Relaxed point defects in Zn8TeSe4S3 (P3m1)

Each is one defect in a periodic cell, named by the atoms that it adds and removes. Nearby atoms may have rearranged, and its site needn't be the most stable one. Unless it was free, the lattice is the bulk crystal's, which may come from another functional.

One S vacancy (S20Se28Te7Zn56, charge +2), relaxed in r2SCAN:
111
Lattice="-7.9374 -6.874 0 -9.9217 3.437 0 -1.9843 3.437 -26.0728" pbc="T T T"
Zn -13.901 -1.172 -25.979
Zn -9.928 -1.177 -25.985
Zn -15.9 2.29 -25.98
Zn -7.912 2.284 -25.98
Zn -3.986 2.303 -25.986
Zn -9.911 5.726 -25.986
Te -11.894 2.297 -23.501
Te -9.907 -1.152 -23.4
Te -13.883 -1.149 -23.394
Te -15.87 2.3 -23.394
Te -7.921 2.302 -23.394
Te -3.966 2.298 -23.402
Te -9.916 5.733 -23.401
Zn -11.891 -2.283 -22.277
Zn -7.922 -2.289 -22.272
Zn -13.855 1.167 -22.323
Zn -9.925 1.164 -22.324
Zn -5.944 1.158 -22.269
Zn -11.903 4.57 -22.321
Zn -7.931 4.598 -22.272
Se -11.906 -2.29 -19.872
Se -7.94 -2.291 -19.868
Se -5.958 1.145 -19.865
Se -13.884 1.15 -19.904
Se -9.93 1.15 -19.907
Se -11.907 4.573 -19.903
Se -7.939 4.584 -19.867
Zn -17.874 -1.156 -19.028
Zn -5.95 -1.158 -19.026
Zn -13.892 -1.141 -19.026
Zn -9.925 -1.141 -19.03
Zn -11.909 2.284 -19.024
Zn -7.952 2.283 -19.026
Zn -3.966 2.285 -19.033
S -17.858 -1.147 -16.696
S -13.883 -1.145 -16.695
S -9.92 -1.142 -16.696
S -5.951 -1.147 -16.695
S -11.904 2.289 -16.696
S -7.938 2.288 -16.695
S -3.962 2.29 -16.7
Zn -15.866 -2.289 -16.022
Zn -11.895 -2.288 -16.011
Zn -7.938 -2.285 -16.012
Zn -9.918 1.149 -16.011
Zn -13.89 1.15 -16.016
Zn -5.945 1.151 -16.021
Zn -11.9 4.583 -16.016
Se -15.876 -2.292 -13.558
Se -13.893 1.146 -13.554
Se -5.953 1.147 -13.557
Se -1.985 1.143 -13.552
Se -11.901 -2.287 -13.541
Se -7.949 -2.287 -13.54
Se -9.923 1.139 -13.539
Zn -17.862 -1.154 -12.743
Zn -13.899 -1.151 -12.747
Zn -9.929 -1.148 -12.698
Zn -5.957 -1.147 -12.745
Zn -11.914 2.286 -12.738
Zn -7.935 2.288 -12.744
Zn -3.969 2.284 -12.744
S -7.939 -4.594 -10.382
S -13.899 -1.144 -10.384
S -5.939 -1.146 -10.382
S -11.909 2.299 -10.376
S -7.926 2.296 -10.381
S -3.971 2.282 -10.382
S -9.917 -1.145 -10.306
Zn -15.874 -2.287 -9.722
Zn -11.941 -2.311 -9.741
Zn -7.888 -2.314 -9.739
Zn -13.879 1.145 -9.728
Zn -5.954 1.146 -9.721
Zn -9.917 1.197 -9.734
Zn -1.987 1.155 -9.716
Se -15.877 -2.293 -7.223
Se -11.963 -2.319 -7.209
Se -7.882 -2.322 -7.205
Se -13.878 1.142 -7.225
Se -5.955 1.135 -7.22
Se -9.918 1.205 -7.203
Se -1.992 1.153 -7.214
Zn -9.926 -1.153 -7.089
Zn -11.916 -4.618 -6.378
Zn -7.943 -4.624 -6.382
Zn -13.927 -1.129 -6.38
Zn -5.917 -1.14 -6.383
Zn -11.934 2.305 -6.384
Zn -7.904 2.299 -6.378
S -11.963 -4.633 -4.02
S -7.933 -4.643 -4.019
S -5.87 -1.168 -4.024
S -13.935 -1.11 -4.02
S -7.879 2.309 -4.02
S -11.927 2.372 -4.023
Zn -15.866 -2.293 -3.272
Zn -9.97 -5.663 -3.226
Zn -3.891 -2.265 -3.225
Zn -5.966 1.067 -3.222
Zn -12.483 -2.61 -3.104
Zn -7.365 -2.625 -3.105
Zn -9.913 1.819 -3.105
Se -9.93 -5.719 -0.813
Se -15.879 -2.298 -0.832
Se -11.935 -2.31 -0.827
Se -7.912 -2.308 -0.827
Se -3.956 -2.3 -0.811
Se -5.959 1.132 -0.808
Se -9.927 1.164 -0.83
Zn -9.929 -1.158 -0.027

One S vacancy (S20Se28Te7Zn56, charge -2), relaxed in r2SCAN:
111
Lattice="-7.9374 -6.874 0 -9.9217 3.437 0 -1.9843 3.437 -26.0728" pbc="T T T"
Zn -11.918 2.327 -26.061
Zn -7.93 2.323 -26.056
Zn -13.874 -1.12 -25.999
Zn -9.925 -1.123 -26.019
Zn -15.89 2.32 -26.002
Zn -3.964 2.339 -25.992
Zn -9.914 5.772 -26.003
Te -11.933 2.377 -23.466
Te -7.917 2.371 -23.459
Te -13.833 -1.104 -23.381
Te -9.91 -1.062 -23.413
Te -15.909 2.332 -23.385
Te -3.952 2.405 -23.377
Te -9.9 5.845 -23.388
Zn -13.892 1.212 -22.29
Zn -5.936 1.211 -22.311
Zn -9.925 1.28 -22.33
Zn -11.879 4.654 -22.318
Zn -7.917 4.661 -22.308
Zn -11.829 -2.181 -22.127
Zn -7.991 -2.183 -22.13
Se -9.935 1.194 -19.956
Se -13.925 1.18 -19.888
Se -5.952 1.18 -19.906
Se -11.9 4.632 -19.914
Se -7.913 4.635 -19.905
Se -11.773 -2.172 -19.708
Se -8.079 -2.179 -19.713
Zn -11.903 2.319 -19.064
Zn -7.973 2.318 -19.058
Zn -17.846 -1.096 -19.029
Zn -13.861 -1.136 -18.976
Zn -6 -1.136 -18.977
Zn -3.976 2.348 -19.036
Zn -9.912 -0.884 -18.155
S -17.806 -1.35 -16.717
S -13.766 -1.183 -16.676
S -6.109 -1.24 -16.674
S -3.979 2.111 -16.718
S -11.988 2.217 -16.743
S -7.892 2.285 -16.732
Zn -9.921 0.903 -16.465
Zn -15.719 -2.323 -16.071
Zn -5.986 1.018 -16.083
Zn -14.01 1.091 -16.104
Zn -11.891 4.441 -16.086
Zn -11.129 -2.594 -16.007
Zn -8.674 -2.623 -16.017
Se -9.923 1.05 -13.736
Se -15.875 -2.336 -13.561
Se -11.894 -2.328 -13.575
Se -7.953 -2.327 -13.564
Se -13.9 1.11 -13.574
Se -5.955 1.112 -13.566
Se -1.985 1.095 -13.569
Zn -17.865 -1.177 -12.758
Zn -13.892 -1.19 -12.767
Zn -5.963 -1.185 -12.762
Zn -11.858 2.202 -12.818
Zn -7.997 2.209 -12.812
Zn -3.968 2.262 -12.751
Zn -9.928 -1.175 -12.73
S -7.938 -4.605 -10.376
S -13.892 -1.166 -10.38
S -9.924 -1.158 -10.361
S -5.955 -1.169 -10.377
S -11.895 2.258 -10.416
S -7.95 2.261 -10.411
S -3.967 2.263 -10.371
Zn -15.873 -2.317 -9.721
Zn -11.906 -2.308 -9.714
Zn -7.935 -2.305 -9.709
Zn -13.881 1.132 -9.721
Zn -9.922 1.135 -9.702
Zn -5.964 1.13 -9.716
Zn -1.98 1.113 -9.716
Se -15.876 -2.29 -7.22
Se -11.905 -2.289 -7.218
Se -7.935 -2.289 -7.211
Se -13.887 1.145 -7.22
Se -9.927 1.148 -7.209
Se -5.957 1.146 -7.219
Se -1.984 1.145 -7.218
Zn -11.911 -4.583 -6.365
Zn -7.938 -4.585 -6.353
Zn -13.892 -1.149 -6.359
Zn -9.925 -1.149 -6.352
Zn -5.947 -1.149 -6.356
Zn -11.913 2.293 -6.352
Zn -7.944 2.288 -6.36
S -11.905 -4.565 -4.016
S -7.933 -4.57 -4.005
S -13.886 -1.13 -4.009
S -9.918 -1.126 -4.002
S -5.941 -1.123 -4.004
S -11.903 2.31 -4.004
S -7.934 2.308 -4.012
Zn -9.918 -5.701 -3.299
Zn -15.868 -2.27 -3.296
Zn -11.906 -2.274 -3.29
Zn -7.925 -2.27 -3.301
Zn -3.956 -2.274 -3.285
Zn -9.917 1.176 -3.284
Zn -5.946 1.175 -3.282
Se -9.917 -5.694 -0.844
Se -15.877 -2.254 -0.841
Se -11.923 -2.264 -0.83
Se -7.937 -2.261 -0.845
Se -3.949 -2.259 -0.826
Se -9.918 1.2 -0.825
Se -5.945 1.194 -0.825

One S vacancy (S20Se28Te7Zn56, charge +1, atomic moments summing to 0.4 μB), loosely relaxed in r2SCAN:
111
Lattice="-7.9374 -6.874 0 -9.9217 3.437 0 -1.9843 3.437 -26.0728" pbc="T T T"
Zn -9.919 -1.133 -26.056
Zn -13.887 -1.166 -26.035
Zn -15.886 2.282 -26.025
Zn -7.949 2.278 -26.044
Zn -3.981 2.287 -26.026
Zn -9.913 5.73 -26.029
Te -11.892 2.299 -23.478
Te -13.885 -1.137 -23.431
Te -9.91 -1.129 -23.447
Te -15.861 2.288 -23.426
Te -7.939 2.292 -23.438
Te -3.962 2.297 -23.427
Te -9.92 5.73 -23.428
Zn -11.892 -2.274 -22.323
Zn -7.934 -2.282 -22.323
Zn -13.859 1.161 -22.321
Zn -9.923 1.162 -22.317
Zn -5.952 1.154 -22.323
Zn -11.904 4.579 -22.32
Zn -7.927 4.588 -22.317
Se -11.906 -2.289 -19.902
Se -7.938 -2.295 -19.901
Se -13.887 1.147 -19.901
Se -9.925 1.148 -19.899
Se -5.954 1.144 -19.901
Se -11.909 4.578 -19.901
Se -7.935 4.581 -19.899
Zn -17.866 -1.156 -19.045
Zn -9.922 -1.15 -19.046
Zn -5.957 -1.154 -19.044
Zn -13.89 -1.147 -19.04
Zn -11.909 2.286 -19.034
Zn -7.939 2.284 -19.04
Zn -3.972 2.29 -19.045
S -17.856 -1.149 -16.708
S -13.884 -1.146 -16.706
S -9.917 -1.144 -16.711
S -5.951 -1.148 -16.708
S -11.904 2.288 -16.703
S -7.933 2.286 -16.706
S -3.964 2.289 -16.709
Zn -15.864 -2.293 -16.017
Zn -11.895 -2.289 -16.012
Zn -7.936 -2.288 -16.01
Zn -13.89 1.149 -16.009
Zn -9.917 1.149 -16.011
Zn -5.945 1.148 -16.01
Zn -11.9 4.582 -16.011
Se -15.868 -2.297 -13.55
Se -11.903 -2.292 -13.547
Se -7.94 -2.292 -13.545
Se -13.889 1.147 -13.543
Se -9.923 1.144 -13.543
Se -5.956 1.147 -13.544
Se -1.984 1.14 -13.546
Zn -17.857 -1.157 -12.717
Zn -13.888 -1.151 -12.708
Zn -9.926 -1.15 -12.698
Zn -5.959 -1.15 -12.707
Zn -11.906 2.287 -12.693
Zn -7.944 2.284 -12.697
Zn -3.97 2.287 -12.71
S -7.936 -4.585 -10.363
S -13.887 -1.153 -10.354
S -5.946 -1.153 -10.355
S -3.966 2.29 -10.356
S -9.92 -1.15 -10.342
S -11.9 2.286 -10.341
S -7.943 2.284 -10.344
Zn -15.877 -2.29 -9.693
Zn -11.905 -2.294 -9.686
Zn -7.925 -2.293 -9.696
Zn -13.883 1.139 -9.682
Zn -9.922 1.144 -9.668
Zn -5.948 1.144 -9.697
Zn -1.981 1.151 -9.691
Se -15.869 -2.296 -7.209
Se -11.891 -2.298 -7.163
Se -7.904 -2.313 -7.19
Se -13.879 1.139 -7.196
Se -5.953 1.136 -7.213
Se -1.981 1.143 -7.203
Se -9.914 1.121 -7.141
Zn -11.914 -4.607 -6.376
Zn -7.934 -4.611 -6.361
Zn -13.894 -1.151 -6.371
Zn -9.881 -1.193 -6.411
Zn -5.933 -1.146 -6.364
Zn -11.91 2.292 -6.361
Zn -7.92 2.289 -6.377
S -11.929 -4.63 -4.02
S -7.934 -4.616 -4.014
S -5.935 -1.156 -4.015
S -13.897 -1.13 -4.018
S -11.931 2.323 -4.006
S -7.876 2.321 -4.021
Zn -7.88 -2.344 -3.36
Zn -9.934 -5.689 -3.26
Zn -15.864 -2.267 -3.291
Zn -5.958 1.093 -3.254
Zn -12.222 -2.499 -3.198
Zn -3.962 -2.284 -3.249
Zn -9.897 1.642 -3.177
Se -7.937 -2.288 -0.907
Se -9.915 -5.73 -0.827
Se -15.873 -2.294 -0.843
Se -11.9 -2.295 -0.84
Se -3.97 -2.3 -0.819
Se -9.921 1.146 -0.847
Se -5.955 1.141 -0.826
Zn -9.894 -1.171 -0.015

One S vacancy (S20Se28Te7Zn56, charge -1, atomic moments summing to 0.5 μB), relaxed in r2SCAN:
111
Lattice="-7.9374 -6.874 0 -9.9217 3.437 0 -1.9843 3.437 -26.0728" pbc="T T T"
Zn -13.884 -1.133 -26.007
Zn -9.925 -1.133 -26.049
Zn -15.891 2.302 -26.01
Zn -11.91 2.303 -26.039
Zn -7.945 2.301 -26.029
Zn -3.973 2.32 -26.012
Zn -9.925 5.755 -26.01
Te -13.838 -1.134 -23.382
Te -9.915 -1.105 -23.419
Te -15.912 2.311 -23.384
Te -11.904 2.318 -23.416
Te -7.954 2.319 -23.408
Te -3.961 2.364 -23.387
Te -9.909 5.809 -23.384
Zn -13.904 1.185 -22.303
Zn -5.944 1.19 -22.316
Zn -11.891 4.617 -22.324
Zn -7.918 4.627 -22.319
Zn -11.838 -2.227 -22.169
Zn -7.987 -2.218 -22.163
Zn -9.927 1.175 -22.231
Se -13.938 1.163 -19.884
Se -5.96 1.166 -19.895
Se -11.898 4.602 -19.908
Se -7.92 4.615 -19.901
Se -9.945 1.1 -19.809
Se -11.805 -2.203 -19.73
Se -8.087 -2.198 -19.723
Zn -17.85 -1.114 -19.052
Zn -11.93 2.305 -19.053
Zn -7.969 2.311 -19.055
Zn -13.875 -1.143 -18.983
Zn -6.014 -1.146 -19.007
Zn -3.974 2.318 -19.049
Zn -9.968 -1.045 -18.184
S -17.829 -1.259 -16.726
S -13.773 -1.179 -16.678
S -6.125 -1.194 -16.679
S -3.949 2.221 -16.72
S -12.004 2.262 -16.725
S -7.912 2.296 -16.723
Zn -9.957 1.048 -16.298
Zn -11.222 -2.377 -16.134
Zn -8.305 -2.406 -16.131
Zn -15.761 -2.293 -16.055
Zn -14.001 1.085 -16.073
Zn -5.967 1.1 -16.055
Zn -11.898 4.516 -16.065
Se -11.848 -2.3 -13.66
Se -9.926 1.089 -13.704
Se -15.86 -2.314 -13.573
Se -7.968 -2.298 -13.618
Se -13.907 1.13 -13.585
Se -5.944 1.139 -13.575
Se -1.971 1.112 -13.576
Zn -17.852 -1.153 -12.765
Zn -13.857 -1.18 -12.79
Zn -5.977 -1.165 -12.763
Zn -11.883 2.235 -12.781
Zn -7.974 2.241 -12.784
Zn -3.947 2.295 -12.765
Zn -9.927 -1.155 -12.715
S -7.928 -4.595 -10.4
S -13.874 -1.167 -10.416
S -9.915 -1.155 -10.374
S -5.954 -1.164 -10.399
S -11.896 2.27 -10.409
S -7.945 2.269 -10.412
S -3.961 2.282 -10.4
Zn -15.86 -2.307 -9.715
Zn -11.898 -2.302 -9.701
Zn -7.926 -2.304 -9.698
Zn -13.881 1.129 -9.716
Zn -9.921 1.14 -9.694
Zn -5.953 1.137 -9.714
Zn -1.977 1.132 -9.709
Se -15.876 -2.296 -7.225
Se -11.905 -2.293 -7.219
Se -7.936 -2.291 -7.215
Se -13.887 1.14 -7.229
Se -9.929 1.145 -7.215
Se -5.954 1.139 -7.228
Se -1.985 1.142 -7.222
Zn -11.913 -4.588 -6.36
Zn -7.939 -4.589 -6.353
Zn -13.894 -1.154 -6.358
Zn -9.927 -1.151 -6.351
Zn -5.946 -1.156 -6.356
Zn -7.943 2.28 -6.359
Zn -11.913 2.289 -6.35
S -11.91 -4.575 -4.011
S -7.936 -4.58 -4.007
S -13.887 -1.137 -4.009
S -9.923 -1.139 -4.002
S -5.943 -1.135 -4.004
S -11.904 2.299 -4
S -7.935 2.297 -4.01
Zn -9.921 -5.713 -3.3
Zn -15.869 -2.278 -3.301
Zn -11.907 -2.282 -3.284
Zn -7.929 -2.28 -3.307
Zn -3.959 -2.281 -3.282
Zn -9.917 1.16 -3.285
Zn -5.95 1.159 -3.279
Se -9.924 -5.709 -0.838
Se -15.876 -2.272 -0.838
Se -11.918 -2.276 -0.816
Se -7.939 -2.273 -0.843
Se -3.967 -2.274 -0.814
Se -9.924 1.172 -0.815
Se -5.952 1.169 -0.81

One Se vacancy (S21Se27Te7Zn56, charge +2), relaxed in r2SCAN:
111
Lattice="-7.9374 -6.874 0 -9.9217 3.437 0 -1.9843 3.437 -26.0728" pbc="T T T"
Zn -13.913 -1.122 -26.003
Zn -15.894 2.268 -26.003
Zn -9.891 5.704 -26.008
Zn -9.927 -1.71 -25.851
Zn -7.453 2.545 -25.848
Zn -12.405 2.58 -25.834
Te -3.959 2.297 -23.462
Te -9.916 -1.152 -23.383
Te -13.872 -1.134 -23.412
Te -15.878 2.299 -23.412
Te -11.905 2.298 -23.372
Te -7.915 2.293 -23.373
Te -9.908 5.724 -23.41
Zn -11.917 -2.308 -22.266
Zn -7.914 -2.298 -22.261
Zn -13.909 1.149 -22.256
Zn -5.903 1.146 -22.266
Zn -9.906 1.151 -22.284
Zn -11.907 4.623 -22.263
Zn -7.912 4.617 -22.259
Se -11.913 -2.295 -19.867
Se -7.938 -2.291 -19.861
Se -13.891 1.144 -19.858
Se -9.924 1.147 -19.887
Se -5.95 1.142 -19.867
Se -11.911 4.59 -19.863
Se -7.941 4.584 -19.861
Zn -17.867 -1.151 -18.985
Zn -13.896 -1.151 -18.991
Zn -9.929 -1.154 -18.999
Zn -5.954 -1.155 -18.989
Zn -11.912 2.292 -18.994
Zn -7.937 2.285 -18.998
Zn -3.975 2.289 -18.986
S -17.859 -1.147 -16.673
S -13.888 -1.148 -16.678
S -9.919 -1.146 -16.685
S -5.951 -1.145 -16.675
S -11.903 2.288 -16.681
S -7.934 2.288 -16.683
S -3.963 2.291 -16.675
Zn -15.871 -2.292 -15.983
Zn -11.898 -2.286 -15.983
Zn -7.934 -2.285 -15.981
Zn -13.89 1.149 -15.981
Zn -9.917 1.147 -15.988
Zn -5.944 1.15 -15.981
Zn -11.9 4.581 -15.98
Se -15.877 -2.291 -13.532
Se -11.905 -2.289 -13.532
Se -7.941 -2.288 -13.531
Se -13.894 1.149 -13.53
Se -9.924 1.145 -13.537
Se -5.955 1.145 -13.531
Se -1.983 1.146 -13.53
Zn -17.862 -1.145 -12.695
Zn -13.894 -1.15 -12.701
Zn -9.926 -1.146 -12.695
Zn -5.96 -1.149 -12.689
Zn -11.908 2.287 -12.699
Zn -7.942 2.285 -12.7
Zn -3.971 2.287 -12.701
S -13.891 -1.149 -10.359
S -11.905 2.291 -10.358
S -7.939 2.291 -10.358
S -3.966 2.291 -10.359
S -7.937 -4.577 -10.346
S -9.914 -1.149 -10.345
S -5.949 -1.147 -10.341
Zn -15.87 -2.29 -9.704
Zn -11.904 -2.29 -9.708
Zn -7.927 -2.287 -9.701
Zn -13.879 1.141 -9.703
Zn -1.986 1.149 -9.702
Zn -9.921 1.154 -9.705
Zn -5.951 1.159 -9.705
Se -15.861 -2.302 -7.217
Se -11.918 -2.297 -7.22
Se -13.876 1.132 -7.219
Se -2.004 1.142 -7.214
Se -9.917 1.164 -7.22
Se -5.957 1.161 -7.219
Se -7.933 -2.293 -7.149
Zn -11.917 -4.582 -6.376
Zn -7.936 -4.647 -6.419
Zn -13.895 -1.154 -6.379
Zn -9.968 -1.121 -6.422
Zn -5.9 -1.122 -6.423
Zn -11.908 2.286 -6.39
Zn -7.94 2.286 -6.37
Zn -7.934 -2.291 -4.062
S -11.909 -4.582 -4.012
S -7.934 -4.607 -4.021
S -13.888 -1.147 -4.014
S -9.938 -1.139 -4.025
S -5.933 -1.14 -4.028
S -11.904 2.291 -4.02
S -7.935 2.289 -4.007
Zn -9.934 -5.728 -3.379
Zn -15.857 -2.292 -3.37
Zn -11.916 -2.297 -3.373
Zn -3.949 -2.298 -3.38
Zn -9.917 1.16 -3.377
Zn -5.954 1.156 -3.379
Se -9.962 -5.697 -0.885
Se -15.85 -2.308 -0.874
Se -11.926 -2.303 -0.875
Se -3.965 -2.337 -0.886
Se -5.953 1.144 -0.88
Se -9.9 1.172 -0.88
Zn -1.995 -1.136 -0.023

One Se vacancy (S21Se27Te7Zn56, charge -2), relaxed in r2SCAN:
111
Lattice="-7.9374 -6.874 0 -9.9217 3.437 0 -1.9843 3.437 -26.0728" pbc="T T T"
Zn -9.64 -0.879 -25.992
Te -11.795 2.207 -23.681
Te -15.797 2.225 -23.462
Te -7.929 2.235 -23.523
Te -9.904 5.698 -23.467
Te -13.86 -1.199 -23.447
Te -3.933 2.232 -23.433
Te -9.874 -1.207 -23.309
Zn -13.726 1.145 -22.441
Zn -5.972 1.106 -22.403
Zn -11.856 4.424 -22.449
Zn -7.929 4.52 -22.4
Zn -11.885 -2.351 -22.332
Zn -7.856 -2.342 -22.335
Zn -9.9 1.159 -22.333
Se -11.896 -2.327 -19.865
Se -7.897 -2.331 -19.869
Se -13.85 1.12 -19.939
Se -9.905 1.124 -19.867
Se -5.945 1.113 -19.914
Se -11.888 4.544 -19.944
Se -7.919 4.548 -19.912
Zn -17.85 -1.2 -19.072
Zn -13.886 -1.165 -19.071
Zn -9.897 -1.183 -19.069
Zn -5.909 -1.181 -19.071
Zn -3.954 2.24 -19.079
Zn -11.895 2.269 -19.062
Zn -7.919 2.262 -19.056
S -17.857 -1.169 -16.704
S -13.884 -1.153 -16.702
S -9.91 -1.159 -16.697
S -5.94 -1.153 -16.702
S -11.904 2.281 -16.697
S -7.927 2.283 -16.692
S -3.961 2.272 -16.708
Zn -15.864 -2.295 -16.017
Zn -11.895 -2.303 -16.024
Zn -7.924 -2.305 -16.025
Zn -13.888 1.141 -16.012
Zn -9.916 1.142 -16.016
Zn -5.942 1.142 -16.012
Zn -11.902 4.573 -16.014
Se -15.892 -2.277 -13.545
Se -11.923 -2.278 -13.547
Se -7.954 -2.272 -13.55
Se -13.906 1.16 -13.54
Se -9.941 1.16 -13.541
Se -5.971 1.158 -13.54
Se -2 1.167 -13.543
Zn -17.876 -1.127 -12.687
Zn -13.913 -1.139 -12.686
Zn -9.945 -1.134 -12.682
Zn -5.976 -1.137 -12.678
Zn -11.927 2.312 -12.685
Zn -7.958 2.303 -12.683
Zn -3.988 2.301 -12.685
S -7.967 -4.553 -10.354
S -13.93 -1.11 -10.353
S -11.945 2.337 -10.352
S -7.963 2.335 -10.351
S -3.995 2.315 -10.353
S -9.955 -1.109 -10.349
S -5.988 -1.113 -10.346
Zn -11.944 -2.26 -9.642
Zn -7.967 -2.262 -9.615
Zn -15.909 -2.248 -9.597
Zn -13.921 1.187 -9.616
Zn -9.957 1.201 -9.638
Zn -5.984 1.188 -9.617
Zn -2.009 1.193 -9.593
Se -11.98 -2.261 -7.211
Se -15.943 -2.224 -7.15
Se -8.001 -2.237 -7.179
Se -13.944 1.204 -7.17
Se -9.968 1.238 -7.207
Se -5.992 1.182 -7.178
Se -1.999 1.215 -7.147
Zn -10.015 -1.067 -6.372
Zn -11.948 -4.553 -6.282
Zn -13.939 -1.101 -6.287
Zn -6.029 -1.112 -6.256
Zn -7.968 2.34 -6.286
Zn -11.962 2.351 -6.274
Zn -7.978 -4.492 -6.17
S -10.078 -1.002 -4.106
S -11.926 -4.539 -3.975
S -13.934 -1.098 -3.979
S -6.008 -1.107 -3.957
S -7.955 2.342 -3.98
S -11.965 2.395 -3.959
S -7.949 -4.437 -3.862
Zn -11.941 -2.233 -3.268
Zn -9.979 1.233 -3.261
Zn -9.902 -5.622 -3.18
Zn -15.917 -2.239 -3.219
Zn -4.009 -2.242 -3.225
Zn -5.959 1.186 -3.184
Zn -8.047 -1.968 -2.928
Zn -9.252 -1.391 -0.904
Se -15.726 -2.372 -0.799
Se -11.68 -2.332 -0.848
Se -4.047 -2.273 -0.797
Se -5.901 0.905 -0.793
Se -9.911 1.1 -0.837
Se -9.735 -5.63 -0.738
Zn -11.91 -4.663 -0.069
Zn -6.567 -2.154 -0.058
Zn -13.699 -1.16 -0.083
Zn -7.832 2.176 -0.087
Zn -1.974 -1.116 -0.024

One Se vacancy (S21Se27Te7Zn56, charge +1, atomic moments summing to 0.4 μB), relaxed in r2SCAN:
111
Lattice="-7.9374 -6.874 0 -9.9217 3.437 0 -1.9843 3.437 -26.0728" pbc="T T T"
Zn -15.915 2.267 -26.053
Zn -3.93 2.354 -26.057
Zn -13.882 -1.202 -26.048
Zn -9.922 5.761 -26.004
Zn -7.593 2.45 -25.868
Zn -12.29 2.461 -25.886
Te -9.93 -1.134 -23.55
Te -13.878 -1.146 -23.434
Te -15.883 2.3 -23.437
Te -11.885 2.296 -23.373
Te -7.955 2.289 -23.353
Te -3.957 2.311 -23.433
Te -9.911 5.753 -23.397
Zn -11.874 -2.259 -22.312
Zn -7.972 -2.228 -22.318
Zn -9.927 1.051 -22.268
Zn -13.908 1.154 -22.307
Zn -5.916 1.153 -22.307
Zn -11.895 4.616 -22.274
Zn -7.917 4.619 -22.284
Se -11.905 -2.281 -19.885
Se -7.947 -2.275 -19.882
Se -13.896 1.15 -19.881
Se -9.932 1.144 -19.855
Se -5.953 1.148 -19.882
Se -11.909 4.592 -19.858
Se -7.94 4.588 -19.866
Zn -9.926 -1.154 -18.994
Zn -17.858 -1.132 -19.006
Zn -13.891 -1.145 -19.011
Zn -5.963 -1.148 -19.01
Zn -11.92 2.293 -19.001
Zn -7.941 2.288 -19.016
Zn -3.983 2.298 -19.01
S -17.864 -1.136 -16.685
S -13.894 -1.142 -16.686
S -9.921 -1.146 -16.672
S -5.955 -1.143 -16.687
S -11.907 2.292 -16.679
S -7.936 2.291 -16.688
S -3.967 2.299 -16.685
Zn -15.879 -2.29 -15.996
Zn -11.91 -2.28 -15.984
Zn -7.935 -2.279 -15.982
Zn -9.919 1.149 -15.989
Zn -13.894 1.153 -15.985
Zn -5.944 1.154 -15.99
Zn -11.905 4.588 -15.989
Se -15.88 -2.295 -13.538
Se -11.914 -2.295 -13.528
Se -7.938 -2.291 -13.525
Se -13.894 1.141 -13.529
Se -9.923 1.145 -13.53
Se -5.954 1.145 -13.533
Se -1.981 1.146 -13.53
Zn -13.901 -1.154 -12.689
Zn -9.928 -1.153 -12.696
Zn -5.956 -1.152 -12.687
Zn -17.862 -1.149 -12.686
Zn -11.909 2.286 -12.695
Zn -7.941 2.286 -12.694
Zn -3.968 2.282 -12.692
S -13.888 -1.157 -10.35
S -9.914 -1.159 -10.357
S -11.904 2.279 -10.354
S -7.938 2.281 -10.353
S -3.963 2.283 -10.353
S -7.935 -4.586 -10.347
S -5.952 -1.158 -10.35
Zn -15.875 -2.297 -9.686
Zn -11.897 -2.298 -9.684
Zn -7.927 -2.293 -9.675
Zn -13.884 1.138 -9.683
Zn -9.918 1.134 -9.687
Zn -5.947 1.144 -9.692
Zn -1.98 1.138 -9.689
Se -15.865 -2.317 -7.21
Se -11.906 -2.312 -7.207
Se -7.938 -2.317 -7.178
Se -13.883 1.125 -7.206
Se -9.916 1.129 -7.205
Se -5.954 1.126 -7.213
Se -1.992 1.122 -7.21
Zn -11.919 -4.608 -6.378
Zn -7.933 -4.64 -6.39
Zn -13.893 -1.171 -6.377
Zn -9.938 -1.159 -6.38
Zn -5.937 -1.165 -6.387
Zn -11.903 2.267 -6.374
Zn -7.935 2.264 -6.367
S -11.912 -4.618 -4.03
S -7.926 -4.642 -4.017
S -13.867 -1.173 -4.025
S -9.909 -1.173 -3.998
S -5.939 -1.176 -4
S -11.894 2.265 -4.021
S -7.928 2.273 -4.018
Zn -7.918 -2.35 -3.745
Zn -11.903 -2.335 -3.351
Zn -9.948 -5.758 -3.316
Zn -15.821 -2.314 -3.308
Zn -3.936 -2.332 -3.335
Zn -9.903 1.145 -3.331
Zn -5.956 1.132 -3.331
Se -9.888 -5.676 -0.861
Se -11.935 -2.348 -0.869
Se -3.937 -2.306 -0.858
Se -9.902 1.138 -0.853
Se -5.99 1.121 -0.854
Se -15.91 -2.26 -0.848
Zn -7.931 -4.264 -0.168
